Relaxed point defects in Sc3GaN (Pm-3m)

Each is one defect in a periodic cell, named by the atoms that it adds and removes. Nearby atoms may have rearranged, and its site needn't be the most stable one. Unless it was free, the lattice is the bulk crystal's, which may come from another functional.

One interstitial H atom (Ga8HN8Sc24), relaxed in r2SCAN with the lattice free:
41
Lattice="8.7361 0 0 0 8.7361 0 8.7361 8.7361 8.7524" pbc="T T T"
N 2.183 2.182 2.175
Sc 4.371 2.174 2.175
N 6.56 2.182 2.175
Sc 8.739 2.189 2.175
Sc 2.176 4.361 2.175
Sc 6.566 4.361 2.175
H 8.739 4.361 2.175
N 2.183 6.541 2.175
Sc 4.371 6.549 2.175
N 6.56 6.541 2.175
Sc 8.739 6.534 2.175
Sc 2.191 8.729 2.175
Sc 6.552 8.729 2.175
Ga 4.371 4.361 4.358
Sc 6.547 6.554 4.364
Sc 10.932 6.554 4.364
Ga 4.371 8.729 4.358
Ga 8.739 8.729 4.358
Sc 6.547 10.905 4.364
Sc 10.932 10.905 4.364
Ga 8.739 13.097 4.492
N 6.553 6.547 6.551
Sc 8.739 6.548 6.551
N 10.925 6.547 6.551
Sc 13.107 6.556 6.551
Sc 6.545 8.729 6.551
Sc 10.934 8.729 6.551
N 6.553 10.911 6.551
Sc 8.739 10.911 6.551
N 10.925 10.911 6.551
Sc 13.107 10.903 6.551
Sc 6.553 13.097 6.551
Sc 10.926 13.097 6.551
Ga 8.739 13.097 8.609
Ga 8.739 8.729 8.744
Ga 13.107 8.729 8.744
Sc 10.932 10.905 8.738
Sc 15.283 10.905 8.738
Ga 13.107 13.097 8.744
Sc 10.932 15.29 8.738
Sc 15.283 15.29 8.738

One interstitial Cl atom (ClGa16N16Sc48), relaxed in r2SCAN with the lattice free:
81
Lattice="-8.7718 -8.7718 0 0 -8.7718 -8.7854 17.5436 -17.5436 -17.5709" pbc="T T T"
Sc 8.777 -32.72 -24.044
Sc 15.184 -26.313 -24.044
Ga 13.163 -21.927 -21.96
Sc 15.338 -24.102 -21.945
Sc 8.777 -28.552 -19.83
N 6.565 -28.525 -19.792
Sc 6.538 -26.313 -19.83
Sc 11.016 -26.313 -19.83
Sc 8.777 -24.073 -19.83
N 10.989 -24.101 -19.792
N 10.969 -19.733 -19.751
Sc 10.984 -21.921 -19.747
Sc 13.157 -19.748 -19.747
Ga 8.777 -26.313 -18.218
Sc 2.186 -24.131 -17.565
Sc 6.584 -24.12 -17.594
Sc 10.969 -24.12 -17.594
Ga 8.777 -21.922 -17.567
Ga 13.163 -21.927 -17.579
Sc 6.596 -19.722 -17.565
Sc 10.958 -19.722 -17.565
Sc 15.356 -19.733 -17.594
Ga 13.158 -17.541 -17.567
Ga 8.777 -17.541 -17.544
Sc 4.385 -24.094 -15.394
N 6.569 -24.105 -15.381
Sc 2.224 -21.932 -15.394
Sc 6.558 -21.921 -15.394
Sc 4.397 -19.76 -15.394
N 2.213 -19.749 -15.381
N 6.587 -19.731 -15.374
Sc 8.777 -19.737 -15.355
N 10.967 -19.731 -15.374
Sc 6.581 -17.541 -15.355
Sc 10.973 -17.541 -15.355
N 6.587 -15.351 -15.374
N 10.967 -15.351 -15.374
Sc 8.777 -15.345 -15.355
Sc -2.205 -19.751 -13.16
Sc 2.215 -19.751 -13.16
Sc 6.559 -19.759 -13.183
Ga 4.4 -17.541 -13.162
Ga 8.777 -17.541 -13.204
Sc 2.215 -15.331 -13.16
Sc 6.559 -15.323 -13.183
Sc 10.995 -15.323 -13.183
Ga 4.391 -13.155 -13.175
Ga 8.777 -13.164 -13.162
Ga 0.005 -17.541 -12.923
Sc -2.196 -17.541 -10.966
Sc 2.206 -17.541 -10.966
N -2.188 -15.348 -10.966
Sc 0.005 -15.34 -10.966
N 2.197 -15.348 -10.966
Sc 4.385 -15.333 -10.961
N 6.565 -15.329 -11.006
Sc 2.213 -13.161 -10.961
Sc 6.569 -13.149 -10.961
Sc 4.397 -10.977 -10.961
N 6.584 -10.961 -10.966
Sc 8.777 -10.97 -10.966
Sc -2.176 -15.36 -8.779
Ga 0.005 -13.159 -8.782
Ga 4.391 -13.155 -8.794
Sc 2.197 -10.961 -8.809
Ga 4.395 -8.769 -8.782
Cl 0.005 -8.769 -7.05
N -6.559 -15.333 -6.595
Sc -4.375 -15.322 -6.609
Sc -2.214 -13.161 -6.609
Sc -6.548 -13.149 -6.609
Sc -4.387 -10.988 -6.609
N -2.203 -10.977 -6.595
Sc 0.005 -11.133 -6.473
Sc 2.369 -8.769 -6.473
Sc -6.549 -10.987 -4.398
Ga -4.39 -8.769 -4.377
Ga 0.005 -4.374 -4.377
N -6.555 -10.981 -2.221
Sc -4.375 -6.561 -2.176
Sc -2.203 -4.389 -2.176

One interstitial C atom (CGa16N16Sc48), relaxed in r2SCAN with the lattice free:
81
Lattice="-8.7321 -8.7596 0 -8.7321 0 -8.7596 -17.4642 -17.5193 -17.5193" pbc="T T T"
Sc -28.359 -19.691 -26.269
Sc -32.757 -26.265 -24.103
Sc -28.391 -21.885 -24.072
Sc -30.573 -24.045 -24.049
Sc -26.208 -19.726 -24.049
Sc -28.391 -24.068 -21.889
Ga -26.213 -21.885 -21.889
Sc -24.024 -19.703 -21.877
Ga -21.833 -17.506 -21.872
Sc -28.359 -26.265 -19.694
Sc -26.208 -24.045 -19.729
Sc -24.024 -21.873 -19.707
Sc -26.213 -19.687 -19.69
N -24.024 -19.691 -19.694
Sc -21.836 -19.687 -19.69
Sc -24.024 -17.506 -19.688
Sc -21.836 -15.324 -19.69
N -19.653 -15.314 -19.701
Sc -19.658 -13.126 -19.706
Sc -24.025 -24.099 -17.509
Ga -21.833 -21.868 -17.509
Sc -24.024 -19.684 -17.509
Ga -21.835 -17.506 -17.509
Ga -17.538 -17.506 -17.509
Sc -19.627 -15.32 -17.509
Ga -17.484 -13.109 -17.509
Sc -21.836 -19.687 -15.328
N -19.653 -19.697 -15.317
Sc -19.627 -17.506 -15.324
Sc -21.836 -15.324 -15.328
N -19.653 -15.314 -15.317
Sc -17.476 -15.285 -15.289
N -15.292 -15.289 -15.292
Sc -19.658 -13.126 -15.312
Sc -15.292 -13.114 -15.312
Sc -17.481 -10.927 -15.328
N -15.292 -10.931 -15.324
Sc -15.292 -8.746 -15.33
Sc -19.658 -19.703 -13.129
Ga -21.833 -17.506 -13.146
Ga -17.484 -17.506 -13.112
Sc -19.658 -15.309 -13.129
Sc -15.292 -15.308 -13.117
Ga -17.481 -13.126 -13.129
Ga -13.104 -13.126 -13.129
Sc -15.292 -10.944 -13.142
Sc -17.476 -10.966 -10.97
N -15.292 -10.963 -10.967
Sc -13.109 -10.966 -10.97
Sc -13.109 -6.526 -10.97
Sc -17.481 -15.324 -10.931
N -15.292 -15.32 -10.935
Sc -15.292 -13.138 -10.947
N -10.932 -10.938 -10.941
Sc -15.292 -8.746 -10.916
Sc -10.958 -8.746 -10.935
N -10.932 -6.554 -10.941
Sc -10.926 -4.366 -10.946
Sc -15.292 -15.327 -8.749
Ga -13.101 -13.143 -8.749
Sc -15.292 -10.912 -8.749
Sc -10.958 -10.931 -8.749
C -15.292 -8.746 -8.749
Ga -13.047 -8.746 -8.749
Ga -8.75 -8.746 -8.749
Sc -10.958 -6.561 -8.749
Ga -8.752 -4.383 -8.749
N -10.932 -10.938 -6.558
Sc -10.958 -8.746 -6.564
N -10.932 -6.554 -6.558
Sc -8.749 -6.565 -6.568
N -6.56 -6.561 -6.564
Sc -6.56 -4.378 -6.552
Sc -13.109 -10.966 -6.529
N -6.56 -2.204 -6.532
Sc -10.926 -10.943 -4.37
Ga -8.752 -8.746 -4.387
Sc -6.56 -6.548 -4.382
Ga -4.372 -4.366 -4.37
N -6.56 -6.529 -2.207
N -2.189 -2.178 -2.181

One interstitial O atom (Ga16N16OSc48), relaxed in r2SCAN with the lattice free:
81
Lattice="-8.7668 -8.7391 0 0 8.7391 8.7391 17.5336 17.4783 -17.4783" pbc="T T T"
Sc 13.146 15.281 -15.272
N 15.335 15.299 -15.29
Ga 4.387 4.376 -13.106
Ga 8.769 8.746 -13.106
Sc 10.944 10.927 -13.11
Ga 8.774 13.115 -13.106
Sc 15.364 19.676 -13.111
Sc 4.407 6.506 -10.976
Sc 6.565 8.746 -10.911
N 6.589 10.937 -10.927
Sc 8.772 10.927 -10.918
N 10.96 10.932 -10.923
Sc 10.944 13.119 -10.918
N 10.97 15.303 -10.918
Sc 11.004 17.485 -10.854
Sc 15.364 21.859 -10.927
Ga 4.382 4.369 -8.736
Sc 6.565 6.571 -8.736
Ga 4.645 8.746 -8.736
Sc 6.565 10.92 -8.736
Ga 8.769 13.116 -8.736
Sc 11.004 15.366 -8.736
O 11.223 17.485 -8.736
Sc 11.004 19.603 -8.736
Sc 0.005 2.188 -6.554
Sc 2.177 4.38 -6.554
N 2.204 6.563 -6.554
Sc 6.565 8.746 -6.561
Sc 8.763 15.317 -6.568
Sc 11.004 17.485 -6.618
N 10.97 19.667 -6.554
N 2.193 2.193 -6.549
Sc 4.407 6.506 -6.496
N 6.589 10.937 -6.545
Sc 4.407 10.985 -6.496
Sc 6.598 13.12 -6.545
Ga -4.38 -4.363 -4.367
Ga 0.002 0.006 -4.366
Sc 2.177 2.188 -4.363
Ga 0.007 4.376 -4.367
Sc 2.177 6.564 -4.37
Ga 4.382 8.746 -4.36
Sc 6.598 10.937 -4.362
Sc 6.598 15.293 -4.371
N -2.199 -2.179 -2.182
Sc -2.227 0.006 -2.174
Sc -0.004 2.174 -2.165
Sc 2.177 4.372 -2.179
Sc 4.379 6.542 -2.2
Sc 0.005 6.564 -2.179
N 2.193 6.559 -2.184
Sc 2.201 8.746 -2.17
Sc 4.379 10.949 -2.2
N 6.568 10.931 -2.182
Sc 6.598 13.11 -2.188
N 6.589 15.293 -2.188
Ga -4.385 -4.356 0.003
Sc -2.227 -2.17 0.003
Ga -0.249 0.006 0.003
Sc -2.227 2.183 0.003
Ga 0.002 4.376 0.003
Sc 2.201 6.573 0.003
Ga 0.013 8.746 0.003
Ga 4.358 8.746 0.003
Sc 2.201 10.918 0.003
Sc -6.59 -4.367 2.185
N -6.574 -2.181 2.19
Sc -2.227 0.006 2.18
N -2.199 2.192 2.188
Sc -0.004 2.174 2.171
Sc -2.169 4.371 2.194
N -2.178 6.554 2.194
Sc 0.005 6.564 2.185
Sc 2.201 8.746 2.176
Sc 4.379 10.949 2.206
Sc -6.59 -2.175 4.376
Ga -4.385 0.006 4.366
Sc -2.169 6.554 4.377
Sc -4.36 2.246 6.502
N -6.563 2.189 6.56
Sc -0.004 6.577 6.574

One interstitial He atom (Ga16HeN16Sc48), relaxed in r2SCAN with the lattice free:
81
Lattice="-8.7445 -8.7445 0 -0.0042 8.7487 8.7541 17.4889 17.4891 -17.5083" pbc="T T T"
N 10.904 10.965 -15.325
N 15.294 15.32 -15.326
Sc 6.552 6.572 -13.142
Ga 8.727 8.764 -13.136
Sc 10.911 10.958 -13.132
Ga 13.105 13.142 -13.136
N 6.557 6.567 -10.962
Sc 6.564 8.759 -10.981
N 10.919 15.321 -10.953
Sc 13.11 15.305 -10.981
N 15.292 19.694 -10.953
N 10.92 10.949 -10.946
Sc 8.733 10.954 -10.944
Sc 10.915 13.136 -10.944
Ga 13.156 17.458 -8.918
Sc 2.179 2.201 -8.76
Ga 4.364 4.387 -8.767
Sc 6.533 6.591 -8.768
Ga 8.738 8.761 -8.767
Sc 6.529 10.931 -8.762
Ga 8.736 13.133 -8.761
Sc 10.938 15.34 -8.762
N 2.175 2.205 -6.572
Sc 2.174 4.391 -6.572
Sc 4.367 6.519 -6.572
N 6.557 6.567 -6.572
Sc 6.605 8.758 -6.572
He 3.825 9.3 -6.57
N 6.549 10.95 -6.572
Sc 8.734 10.951 -6.572
Sc 6.573 13.138 -6.571
Sc 8.731 15.296 -6.571
N 10.919 15.32 -6.572
Sc 10.756 17.509 -6.573
Sc 13.105 19.857 -6.573
Sc -2.211 -2.153 -4.375
Ga -0.006 0.016 -4.376
Sc 2.18 2.2 -4.383
Ga 4.364 4.386 -4.376
Sc 2.194 6.596 -4.382
Sc 6.529 10.93 -4.382
Ga 8.736 13.133 -4.382
Ga 4.412 8.712 -4.223
Sc -4.379 -2.184 -2.162
N -2.187 -2.178 -2.182
Sc -2.181 0.014 -2.162
Sc -0.011 2.209 -2.199
N 2.176 2.204 -2.197
Sc 2.171 4.391 -2.199
N 2.175 6.577 -2.19
Sc 2.171 8.765 -2.19
N 6.548 10.95 -2.19
Sc 4.359 10.953 -2.19
Sc 6.551 13.134 -2.198
Sc 8.735 15.318 -2.198
Sc -6.578 -6.531 -0.011
Ga -4.384 -4.347 -0.008
Sc -2.192 -2.172 -0.001
Ga -0.017 0.02 -0.008
Sc -2.203 2.21 -0.005
Ga -0.015 4.395 -0.011
Sc 2.17 6.583 -0.005
Ga 4.361 8.764 0.011
Sc -6.598 -4.339 2.183
Sc -4.383 -2.176 2.183
Sc -2.188 0.018 2.183
N -2.206 2.207 2.183
Sc -0.025 2.234 2.183
Sc -2.196 4.396 2.182
Sc -0.016 6.576 2.182
N 2.173 6.586 2.183
Sc 2.167 8.767 2.182
Sc 4.357 10.958 2.182
Sc -6.575 -2.161 4.37
Ga -4.384 0.02 4.354
Sc -2.203 2.21 4.37
Ga -0.015 4.395 4.377
Sc -6.573 0.021 6.555
Sc -4.385 2.209 6.555
Sc -2.194 4.39 6.563
Sc -0.01 6.574 6.563
